Relaxed structures from a DFT study of interstitial H near the interface of amorphous Al2O3 on amorphous In3GaZn2O8

They can include metastable forms and reference structures, such as a clean host or a free molecule. Learned potentials proposed many of the starting structures, and made any amorphous part.

A periodic cell (Al52Ga10HIn30O158Zn20, net moment 1 μB), relaxed in r2SCAN:
271
Lattice="11 0 0 0 11 0 0 0 26.1985" pbc="T T T"
O 0.335 10.072 0.215
O 7.539 9.477 0.252
In 8.242 3.521 0.401
O 5.543 7.165 0.631
In 2.554 3.749 0.65
Zn 6.936 0.24 0.822
Zn 3.598 0.341 0.782
O 9.225 5.187 1.017
Ga 5.731 5.274 1.056
In 3.467 7.458 1.108
In 9.394 9.111 1.091
O 5.974 3.195 1.158
O 1.316 7.735 1.164
O 3.853 5.222 1.423
In 0.09 6.032 1.429
Zn 0.046 2.424 1.632
O 9.178 2.244 1.718
O 3.273 9.676 1.745
O 3.292 2.04 1.917
Zn 1.338 9.72 1.965
O 1.037 3.982 2.276
O 5.849 0.115 2.436
O 9.444 7.495 2.42
O 0.863 0.794 2.568
O 8.853 10.525 2.579
Zn 8.458 5.73 2.725
In 5.333 2.125 2.801
O 6.525 5.636 2.764
O 3.934 7.266 3.172
Zn 4.127 5.193 3.426
Ga 10.326 0.097 3.515
Ga 2.339 1.545 3.475
Zn 8.868 2.735 3.541
O 0.571 6.516 3.624
O 0.245 9.444 3.639
In 4.284 9.458 3.577
O 7.161 1.972 3.947
O 9.441 4.511 4.023
Ga 10.193 7.738 4.132
O 4.712 3.53 4.21
O 6.156 8.925 4.211
In 7.265 10.703 4.156
O 3.548 0.375 4.278
In 0.649 4.439 4.324
Zn 2.313 7.127 4.301
O 10.044 1.508 4.61
In 6.419 6.891 4.584
O 2.658 5.294 4.831
O 1.772 2.583 4.888
O 8.542 7.135 5.025
O 2.951 8.722 5.231
Zn 1.183 9.494 5.381
In 6.316 2.882 5.636
O 8.845 10.164 5.579
O 6.852 5 5.691
O 10.85 8.104 5.91
O 6.338 0.49 5.985
Zn 4.306 0.506 6.052
In 8.961 4.998 6.073
In 3.148 3.897 6.199
O 0.113 4.848 6.316
O 5.16 6.938 6.282
In 9.166 1.046 6.478
Zn 1.183 1.593 6.521
O 4.516 2.38 6.617
O 8.138 2.954 6.749
In 8.879 8.415 6.862
O 1.194 10.662 6.867
Zn 0.392 6.572 7.076
In 3.889 8.263 7.137
Zn 5.866 5.485 7.329
O 10.623 1.977 7.525
O 4.293 10.309 7.617
O 2.125 2.845 7.733
O 9.368 6.433 7.665
O 1.791 7.764 7.876
O 7.166 8.741 8.009
In 6.428 10.76 8.002
O 4.175 4.724 8.082
Ga 0.937 9.475 8.22
O 8.359 0.548 8.379
In 3.995 2.552 8.706
O 10.18 9.161 8.795
O 5.949 1.716 8.906
In 7.784 2.772 8.852
O 6.836 4.821 8.92
In 0.387 3.027 9.099
Zn 8.642 5.6 9.261
O 4.368 8.045 9.257
O 9.45 3.851 9.701
Zn 2.293 7.504 9.821
O 1.809 9.66 9.847
In 6.566 8.183 9.947
In 3.945 10.122 9.873
O 3.246 1.09 10.008
In 4.837 5.198 10.059
In 9.277 0.067 10.163
O 6.066 10.231 10.196
Ga 10.168 8.051 10.342
O 10.847 1.356 10.392
O 1.847 3.735 10.389
O 8.512 7.204 10.415
O 0.54 6.903 10.616
Zn 1.483 0.44 10.672
O 4.641 3.245 10.721
Zn 5.965 1.619 10.912
O 7.96 1.661 10.867
O 3.212 6.303 11.06
O 6.022 6.493 11.161
O 9.861 9.516 11.518
Ga 3.008 2.737 11.564
In 9.247 2.939 11.841
In 1.439 5.302 11.842
O 3.725 9.537 12.008
Zn 7.885 6.374 12.138
O 2.101 1.284 12.328
In 4.487 7.481 12.296
O 10.85 4.005 12.419
O 7.955 4.517 12.577
O 6.252 8.584 12.647
O 5.298 1.238 12.677
O 2.9 4.067 12.847
Zn 5.51 10.354 12.78
O 10.011 1.393 13.291
Ga 9.916 8.966 13.298
O 8.698 7.564 13.491
Ga 0.829 1.437 13.604
In 2.452 9.476 13.646
O 0.62 8.382 13.728
O 0.916 5.662 14.018
O 3.399 7.537 14.004
Al 10.955 4.225 14.146
Ga 5.874 2.066 14.188
O 5.673 3.91 14.228
Al 7.526 4.214 14.263
O 7.688 2.413 14.45
Zn 3.834 4.489 14.366
In 7.119 8.503 14.564
O 1.3 10.95 14.585
O 0.92 2.88 14.736
O 6.324 10.443 14.66
O 9.396 9.922 14.82
Al 0.748 7.092 14.942
O 9.432 4.5 15.005
In 9.134 1.085 15.2
O 7.27 5.705 15.335
O 3.054 9.392 15.723
Al 3.631 7.641 15.85
O 5.214 1.575 15.905
O 4.035 5.769 15.898
Al 8.961 5.968 15.938
O 10.201 7.251 15.851
O 5.606 7.68 15.927
O 1.913 6.897 16.222
Al 6.114 0.068 16.27
O 2.992 3.529 16.283
Al 9.757 8.954 16.302
Al 1.806 10.528 16.277
Al 5.759 5.846 16.374
Al 1.214 2.649 16.495
O 8.064 8.449 16.613
O 10.374 2.066 16.689
Al 2.36 5.2 16.691
O 7.792 0.438 16.761
O 2.036 1.148 16.891
Al 4.522 2.868 16.949
O 0.633 4.324 17.035
O 0.27 9.72 16.954
O 5.727 4.175 17.207
Al 9.763 3.581 17.402
O 5.487 9.854 17.388
O 8.871 5.162 17.516
Al 6.508 8.268 17.48
O 8.03 2.885 17.844
O 3.854 7.762 17.865
O 6.598 6.408 17.955
Al 7.25 4.457 18.109
O 2.582 10.269 18.224
Al 7.906 1.22 18.35
Al 4.079 9.418 18.349
O 2.538 5.316 18.446
H 8.357 9.94 18.377
O 4.192 2.041 18.452
Al 2.523 1.15 18.721
Al 0.836 9.638 18.692
O 1.422 2.6 18.821
Al 2.705 6.975 18.95
Al 1.094 4.395 19.085
O 6.446 0.627 19.173
O 10.189 3.522 19.191
O 1.326 8.014 19.171
O 6.768 8.545 19.249
O 10.175 9.117 19.33
O 9.317 0.946 19.405
O 0.025 5.778 19.454
O 0.782 0.239 19.566
Al 10.88 1.886 19.556
Al 7.187 6.817 19.688
O 7.478 4.773 19.866
Al 10.656 7.457 19.926
Al 5.054 1.578 19.971
Al 9.416 5.065 19.961
O 8.903 6.839 20.027
O 4.504 9.397 20.146
Al 6.352 10.025 20.291
Al 9.443 10.391 20.268
O 3.33 0.919 20.412
O 3.412 6.806 20.554
O 1.816 4.343 20.91
O 5.907 6.422 20.878
O 5.889 2.87 20.969
O 7.939 10.234 21.081
O 0.421 1.932 21.294
Al 6.107 4.67 21.325
Al 4.8 7.799 21.301
O 5.543 0.401 21.396
Al 0.924 0.216 21.475
Al 3.767 10.518 21.489
O 9.808 4.662 21.644
O 0.127 7.449 21.641
O 2.05 9.851 21.557
Al 2.92 5.527 21.654
O 10.375 10.443 21.752
O 6.134 8.817 21.981
Al 1.355 3.124 22.1
O 4.337 4.601 22.216
Al 6.476 1.713 22.302
Al 1.674 8.178 22.404
Al 0.087 5.776 22.543
O 3.595 8.29 22.592
O 8.14 2.298 22.694
Al 7.525 9.591 22.667
O 7.155 4.868 22.834
O 1.865 6.326 22.821
O 2.74 2.43 23.015
Al 8.786 4.092 22.978
O 0.616 4.068 23.345
O 3.953 10.929 23.306
O 0.988 0.435 23.449
Al 10.415 10.013 23.442
Al 4.116 3.422 23.523
O 8.945 8.911 23.483
O 7.007 0.097 23.585
O 5.561 2.406 23.693
O 9.799 5.903 23.791
Al 2.624 0.876 23.893
O 0.711 8.822 23.872
O 4.963 6.437 24.098
Al 6.514 5.767 24.243
Al 4.102 7.908 24.22
Al 8.496 1.488 24.263
Al 9.209 7.391 24.434
Al 5.382 10.803 24.36
O 9.8 0.327 24.584
O 9.311 3.367 24.605
O 5.345 9.099 24.828
O 7.512 7.12 24.853
Al 0.037 3.863 24.974
O 3.981 3.397 25.306
Al 0.503 0.615 25.372
O 2.778 8.05 25.355
O 2.324 0.632 25.571
Al 5.657 2.59 25.601
O 6.563 4.608 25.582
Al 0.983 8.415 25.634
O 7.431 1.787 25.664
O 5.16 0.768 25.837
O 10.226 7.777 25.815
Al 6.51 8.216 25.839
O 0.429 2.341 25.868
O 0.994 4.962 25.977

A periodic cell (Al52Ga10HIn30O158Zn20, charge -1), relaxed in r2SCAN:
271
Lattice="11 0 0 0 11 0 0 0 26.1985" pbc="T T T"
O 7.593 9.507 0.216
O 0.356 10.066 0.184
In 8.212 3.561 0.405
In 2.559 3.733 0.644
O 5.536 7.178 0.584
Zn 3.655 0.329 0.79
Zn 7.249 0.307 0.981
O 9.251 5.199 0.977
Ga 5.72 5.283 1.034
O 5.977 3.202 1.13
In 3.468 7.461 1.11
In 9.434 9.089 1.069
O 1.318 7.736 1.153
O 3.846 5.227 1.396
In 0.116 6.013 1.434
Zn 0.011 2.425 1.633
O 9.133 2.239 1.693
O 3.271 9.666 1.73
O 3.276 2.039 1.897
Zn 1.338 9.737 1.963
O 1.017 3.979 2.253
O 5.882 0.14 2.376
O 9.421 7.497 2.395
O 0.832 0.792 2.545
O 8.814 10.577 2.478
O 6.528 5.633 2.715
Zn 8.455 5.739 2.689
In 5.322 2.123 2.775
O 3.921 7.243 3.168
Zn 4.097 5.179 3.413
Ga 10.276 0.102 3.494
Ga 2.316 1.543 3.457
Zn 8.833 2.741 3.535
O 0.535 6.505 3.604
O 0.18 9.444 3.593
In 4.242 9.435 3.59
O 7.138 1.972 3.943
O 9.414 4.515 3.987
Ga 10.154 7.726 4.116
O 3.536 0.373 4.237
O 4.685 3.519 4.178
O 6.133 8.915 4.163
In 7.207 10.708 4.154
In 0.61 4.42 4.315
Zn 2.279 7.108 4.29
In 6.377 6.875 4.547
O 10.018 1.519 4.59
O 2.611 5.275 4.795
O 1.738 2.57 4.873
O 8.503 7.123 4.994
O 2.895 8.712 5.2
Zn 1.128 9.491 5.339
O 8.817 10.167 5.516
In 6.267 2.877 5.63
O 6.805 4.99 5.665
O 10.807 8.098 5.888
Zn 4.247 0.507 6.032
O 6.286 0.494 5.979
In 8.911 4.996 6.044
In 3.095 3.909 6.199
O 5.114 6.932 6.244
O 0.06 4.821 6.307
In 9.11 1.044 6.453
Zn 1.146 1.573 6.503
O 4.456 2.375 6.603
O 8.112 2.959 6.732
In 8.815 8.415 6.827
O 1.183 10.64 6.832
Zn 0.33 6.554 7.065
In 3.818 8.226 7.113
Zn 5.826 5.495 7.306
O 10.595 1.853 7.564
O 9.313 6.435 7.642
O 4.231 10.292 7.589
O 2.057 2.853 7.721
O 1.717 7.746 7.872
O 7.108 8.768 7.987
In 6.357 10.779 8.004
O 4.121 4.721 8.053
Ga 0.847 9.459 8.174
O 8.282 0.577 8.366
In 3.932 2.553 8.691
In 7.737 2.775 8.834
O 10.093 9.154 8.781
O 5.882 1.727 8.926
O 6.779 4.83 8.914
In 0.321 3.021 9.068
Zn 8.597 5.595 9.232
O 4.297 7.997 9.235
O 9.407 3.852 9.711
Zn 2.21 7.484 9.81
O 1.692 9.677 9.812
In 3.804 10.118 9.759
In 6.497 8.139 9.898
O 3.142 1.114 10.008
In 4.773 5.234 10.016
In 9.202 0.039 10.14
O 5.924 10.188 10.202
Ga 10.104 8.033 10.325
O 1.765 3.698 10.397
O 8.454 7.172 10.426
O 10.727 1.397 10.47
O 0.478 6.888 10.65
Zn 1.366 0.437 10.67
O 4.565 3.285 10.718
O 7.896 1.662 10.903
Zn 5.936 1.844 10.949
O 3.139 6.284 11.057
O 5.971 6.458 11.219
Ga 2.942 2.694 11.544
O 9.852 9.489 11.537
In 9.278 2.87 11.828
In 1.378 5.263 11.82
O 3.591 9.483 11.916
Zn 7.831 6.297 12.122
Zn 5.438 10.395 12.242
O 2.063 1.218 12.341
In 4.411 7.473 12.261
O 10.827 3.947 12.507
O 5.229 1.212 12.645
O 6.152 8.674 12.556
O 7.969 4.461 12.668
O 2.825 4.024 12.845
Ga 9.888 8.887 13.279
O 10.029 1.352 13.403
O 8.6 7.545 13.488
In 2.453 9.5 13.637
Ga 0.849 1.398 13.656
O 0.59 8.398 13.825
O 0.909 5.632 14.029
O 3.406 7.584 14.026
Al 0.042 4.141 14.217
Al 7.287 4.063 14.222
Ga 5.901 1.744 14.251
O 5.559 3.662 14.254
Zn 3.782 4.311 14.386
In 7.077 8.733 14.363
O 7.67 2.339 14.51
O 6.391 10.663 14.716
O 1.323 10.925 14.653
O 1.042 2.826 14.797
Al 0.731 7.045 14.945
O 9.273 9.805 14.856
In 9.157 1.076 15.28
O 9.682 4.311 15.336
O 7.329 5.489 15.363
O 3.136 9.405 15.747
O 10.145 7.205 15.826
Al 9.005 5.826 15.94
O 4.139 5.87 15.903
Al 3.56 7.645 15.852
O 6.014 7.739 15.92
O 5.262 1.55 16.055
O 1.904 6.878 16.228
O 3.099 3.573 16.285
Al 9.913 8.94 16.27
Al 1.908 10.536 16.312
Al 6.197 0.09 16.404
Al 5.855 5.892 16.389
Al 1.292 2.625 16.565
Al 2.438 5.209 16.715
O 10.479 2.009 16.776
O 7.891 0.386 16.865
O 2.18 1.154 16.907
Al 4.603 2.9 17
O 0.367 9.703 16.959
O 0.754 4.323 17.071
Al 9.837 3.616 17.277
O 5.764 4.23 17.262
O 8.452 8.651 17.288
O 5.568 9.815 17.435
O 8.923 5.201 17.601
Al 6.633 8.293 17.556
O 8.08 2.899 17.791
O 3.881 7.763 17.836
O 6.671 6.457 17.975
Al 7.308 4.456 18.123
H 8.809 8.728 18.208
O 2.639 10.268 18.252
Al 7.95 1.271 18.387
Al 4.132 9.405 18.365
O 4.238 2.105 18.517
O 2.609 5.332 18.466
Al 2.603 1.163 18.747
Al 0.878 9.653 18.713
O 1.483 2.593 18.802
Al 2.744 6.989 18.965
O 10.243 3.53 19.131
Al 1.138 4.397 19.066
O 6.484 0.636 19.169
O 1.352 8.027 19.175
O 6.828 8.548 19.327
O 10.161 9.135 19.323
O 9.343 0.937 19.417
O 0.084 5.795 19.438
Al 10.913 1.893 19.509
O 0.8 0.239 19.563
Al 7.223 6.8 19.734
O 7.509 4.777 19.875
Al 9.469 5.062 19.898
Al 10.692 7.46 19.933
Al 5.101 1.583 20.007
O 8.949 6.843 20.011
O 4.54 9.386 20.155
Al 6.381 10.021 20.337
Al 9.498 10.421 20.319
O 3.366 0.909 20.431
O 3.448 6.824 20.565
O 1.845 4.346 20.899
O 5.934 6.413 20.898
O 5.95 2.859 20.988
O 7.981 10.252 21.096
O 0.453 1.948 21.259
Al 6.136 4.656 21.342
Al 4.841 7.793 21.338
O 5.579 0.396 21.396
Al 0.97 0.242 21.494
O 2.068 9.849 21.533
Al 3.791 10.497 21.511
O 9.847 4.67 21.596
Al 2.95 5.526 21.645
O 0.151 7.466 21.639
O 10.429 10.454 21.773
O 6.176 8.824 21.99
Al 1.374 3.133 22.094
O 4.364 4.589 22.19
Al 6.53 1.694 22.338
Al 1.702 8.193 22.405
Al 0.108 5.781 22.519
O 3.622 8.332 22.593
O 8.19 2.316 22.694
Al 7.554 9.614 22.691
O 7.188 4.885 22.831
O 1.89 6.333 22.801
O 2.765 2.451 23.008
Al 8.834 4.141 22.966
O 0.619 4.076 23.333
O 3.983 10.944 23.304
O 1.042 0.462 23.431
Al 4.149 3.433 23.519
O 8.981 8.928 23.481
Al 10.45 10.027 23.462
O 7.01 0.114 23.567
O 5.596 2.429 23.687
O 9.78 5.905 23.734
Al 2.67 0.904 23.91
O 0.75 8.839 23.862
O 4.988 6.46 23.999
Al 6.533 5.794 24.23
Al 4.132 7.923 24.223
Al 8.58 1.574 24.286
Al 9.219 7.393 24.418
Al 5.41 10.817 24.381
O 9.845 0.359 24.574
O 9.338 3.387 24.599
O 7.523 7.152 24.836
O 5.369 9.111 24.822
Al 0.064 3.865 24.978
O 3.996 3.411 25.29
O 2.795 8.035 25.34
Al 0.543 0.622 25.383
O 2.348 0.638 25.578
Al 5.66 2.559 25.6
O 6.573 4.649 25.569
Al 1.009 8.408 25.626
O 7.464 1.794 25.659
O 5.138 0.801 25.805
O 10.26 7.763 25.775
O 0.443 2.346 25.867
Al 6.537 8.253 25.851
O 1.022 4.973 25.953

A periodic cell (Al52Ga10HIn30O158Zn20, charge -1), relaxed in r2SCAN:
271
Lattice="11 0 0 0 11 0 0 0 26.1985" pbc="T T T"
O 7.566 9.47 0.217
O 0.38 10.055 0.174
In 8.223 3.532 0.424
In 2.562 3.712 0.646
O 5.517 7.145 0.588
Zn 3.675 0.315 0.8
Zn 7.074 0.264 0.86
O 9.235 5.205 0.95
Ga 5.716 5.252 1.042
O 5.979 3.177 1.136
In 3.451 7.435 1.114
O 1.302 7.709 1.144
In 9.416 9.092 1.087
O 3.844 5.201 1.403
In 0.118 5.976 1.445
Zn 0.043 2.381 1.631
O 9.169 2.239 1.7
O 3.276 9.644 1.724
O 3.284 2.022 1.902
Zn 1.342 9.731 1.961
O 1.021 3.962 2.251
O 5.855 0.122 2.367
O 9.439 7.478 2.393
O 8.836 10.549 2.514
O 0.849 0.764 2.564
O 6.537 5.617 2.713
Zn 8.464 5.725 2.687
In 5.323 2.112 2.79
O 3.922 7.232 3.166
Zn 4.112 5.179 3.424
Ga 10.29 0.071 3.535
Ga 2.333 1.52 3.469
Zn 8.856 2.725 3.537
O 0.555 6.483 3.603
O 0.212 9.418 3.602
In 4.261 9.424 3.582
O 7.151 1.957 3.931
O 9.429 4.508 3.987
Ga 10.182 7.709 4.114
O 6.158 8.907 4.145
In 7.238 10.697 4.136
O 3.572 0.366 4.245
O 4.705 3.52 4.189
In 0.628 4.401 4.322
Zn 2.292 7.1 4.306
O 10.043 1.518 4.597
In 6.408 6.872 4.554
O 2.626 5.266 4.805
O 1.765 2.56 4.878
O 8.532 7.12 4.998
O 2.924 8.708 5.204
Zn 1.155 9.481 5.351
O 8.866 10.169 5.509
In 6.3 2.874 5.624
O 6.832 4.988 5.668
O 10.845 8.078 5.886
Zn 4.293 0.493 6.039
O 6.334 0.481 5.979
In 8.937 4.997 6.05
In 3.129 3.896 6.197
O 5.136 6.929 6.243
O 0.081 4.815 6.314
In 9.134 1.043 6.462
Zn 1.177 1.567 6.514
O 4.497 2.365 6.605
O 8.13 2.956 6.741
In 8.867 8.417 6.826
O 1.209 10.636 6.841
Zn 0.364 6.546 7.078
In 3.848 8.233 7.116
Zn 5.848 5.491 7.307
O 10.618 1.885 7.547
O 4.279 10.293 7.612
O 2.095 2.844 7.728
O 9.341 6.435 7.651
O 1.753 7.741 7.878
O 7.14 8.762 7.956
In 6.403 10.772 8.008
O 4.151 4.714 8.059
Ga 0.891 9.455 8.189
O 8.322 0.574 8.386
In 3.975 2.55 8.687
In 7.754 2.782 8.841
O 10.136 9.151 8.775
O 5.912 1.703 8.943
O 6.801 4.84 8.922
In 0.343 3.036 9.063
Zn 8.619 5.609 9.246
O 4.335 7.993 9.225
O 9.426 3.868 9.715
Zn 2.252 7.5 9.823
In 6.526 8.107 9.845
O 1.757 9.673 9.819
In 3.879 10.117 9.804
O 3.195 1.112 10.006
In 4.792 5.249 10.025
In 9.225 0.081 10.183
Ga 10.132 8.049 10.325
O 6.006 10.14 10.262
O 10.779 1.408 10.45
O 1.766 3.731 10.402
O 8.483 7.186 10.442
Zn 1.412 0.446 10.63
O 4.591 3.292 10.719
O 0.513 6.915 10.653
O 7.919 1.713 10.902
Zn 5.947 1.824 10.96
O 3.175 6.308 11.084
O 5.992 6.495 11.211
Ga 2.953 2.719 11.518
O 9.869 9.505 11.533
In 9.251 2.982 11.831
In 1.403 5.304 11.838
O 3.672 9.491 11.939
Zn 7.836 6.386 12.176
O 2.081 1.246 12.313
In 4.455 7.472 12.32
Zn 5.563 10.336 12.344
O 10.77 4.118 12.514
O 5.3 1.177 12.658
O 7.922 4.524 12.69
O 2.832 4.031 12.828
O 6.187 8.601 12.76
O 9.995 1.46 13.328
Ga 9.924 8.916 13.281
Ga 0.811 1.45 13.565
O 8.663 7.561 13.561
In 2.454 9.505 13.606
O 0.627 8.377 13.777
O 3.368 7.597 14.041
O 1.008 5.632 14.14
Al 0.011 4.221 14.23
Ga 5.928 1.764 14.257
O 5.545 3.682 14.301
Al 7.276 4.122 14.258
Zn 3.759 4.359 14.369
O 7.676 2.397 14.54
In 7.133 8.682 14.569
O 1.257 10.951 14.553
O 0.988 2.855 14.741
O 6.457 10.666 14.737
O 9.41 9.929 14.795
Al 0.785 7.095 14.986
In 9.159 1.089 15.231
O 9.647 4.421 15.348
O 7.285 5.584 15.377
O 3.048 9.437 15.771
O 4.044 5.8 15.879
O 10.218 7.261 15.877
Al 3.627 7.68 15.859
O 5.637 7.714 15.935
O 5.279 1.546 16.049
Al 8.973 5.967 15.965
Al 1.787 10.576 16.196
O 3.046 3.543 16.283
O 1.921 6.936 16.305
Al 9.775 8.973 16.257
Al 6.228 0.094 16.416
Al 5.759 5.89 16.374
Al 1.27 2.629 16.49
O 8.099 8.502 16.64
O 10.458 2.038 16.723
Al 2.41 5.22 16.691
O 2.165 1.151 16.848
O 7.931 0.383 16.881
Al 4.604 2.929 16.922
O 0.271 9.773 16.968
O 0.735 4.302 17.077
Al 9.821 3.662 17.227
O 5.744 4.246 17.227
O 5.509 9.841 17.428
Al 6.551 8.287 17.481
O 8.912 5.258 17.614
O 8.066 2.952 17.735
O 3.792 7.812 17.886
O 6.601 6.463 17.956
Al 7.286 4.503 18.08
Al 7.926 1.333 18.358
Al 4.073 9.45 18.358
O 2.585 10.361 18.356
O 4.273 2.179 18.473
O 2.561 5.332 18.458
Al 0.914 9.714 18.643
Al 2.717 1.255 18.651
O 1.443 2.496 18.822
Al 2.61 7.012 18.927
Al 1.106 4.367 19.047
O 6.46 0.666 19.118
O 10.249 3.539 19.108
H 8.896 8.757 19.092
O 1.192 8.084 19.162
O 6.937 8.59 19.234
O 9.805 9.072 19.297
O 9.241 1.075 19.478
Al 10.869 1.89 19.532
O 0.074 5.788 19.454
O 0.418 0.034 19.697
Al 7.187 6.807 19.689
O 7.47 4.787 19.844
Al 9.439 5.04 19.878
Al 5.122 1.62 19.977
O 8.911 6.815 20.025
Al 10.637 7.421 19.957
O 4.549 9.406 20.128
Al 6.404 10.044 20.279
Al 9.566 10.562 20.342
O 3.389 0.951 20.359
O 3.342 6.874 20.532
O 5.874 6.436 20.835
O 1.831 4.314 20.869
O 5.955 2.875 20.977
O 7.999 10.283 21.06
O 0.462 1.905 21.261
Al 6.116 4.677 21.308
Al 4.788 7.822 21.285
O 5.584 0.415 21.358
O 2.085 9.88 21.542
Al 3.8 10.567 21.465
Al 0.905 0.2 21.619
O 9.824 4.657 21.581
Al 2.917 5.53 21.596
O 0.119 7.484 21.643
O 6.17 8.823 21.914
O 10.367 10.409 21.884
Al 1.382 3.111 22.083
O 4.347 4.614 22.146
Al 6.529 1.699 22.329
Al 1.698 8.19 22.405
Al 0.086 5.761 22.513
O 3.608 8.285 22.597
Al 7.536 9.611 22.634
O 8.192 2.307 22.692
O 7.171 4.891 22.803
O 1.855 6.314 22.772
O 2.793 2.467 22.981
Al 8.819 4.135 22.961
O 0.608 4.053 23.314
O 3.996 10.955 23.275
O 6.993 0.094 23.537
O 1.076 0.515 23.459
Al 4.156 3.469 23.502
O 8.89 8.853 23.492
Al 10.34 9.915 23.541
O 5.597 2.452 23.668
O 9.757 5.873 23.728
Al 2.713 0.94 23.917
O 0.738 8.835 23.863
O 4.95 6.391 24.041
Al 6.505 5.743 24.234
Al 4.116 7.874 24.224
Al 8.606 1.575 24.285
Al 9.172 7.333 24.445
Al 5.409 10.78 24.357
O 9.838 0.32 24.584
O 9.343 3.366 24.592
O 5.363 9.07 24.797
O 7.492 7.078 24.873
Al 0.072 3.833 24.969
O 3.987 3.389 25.276
O 2.781 8.011 25.335
Al 0.577 0.596 25.353
O 6.551 4.572 25.548
O 2.39 0.634 25.579
O 7.471 1.784 25.642
Al 5.676 2.581 25.578
Al 0.999 8.393 25.633
O 5.179 0.775 25.792
O 10.23 7.788 25.756
O 0.454 2.315 25.854
O 1.018 4.947 25.945
Al 6.516 8.212 25.851
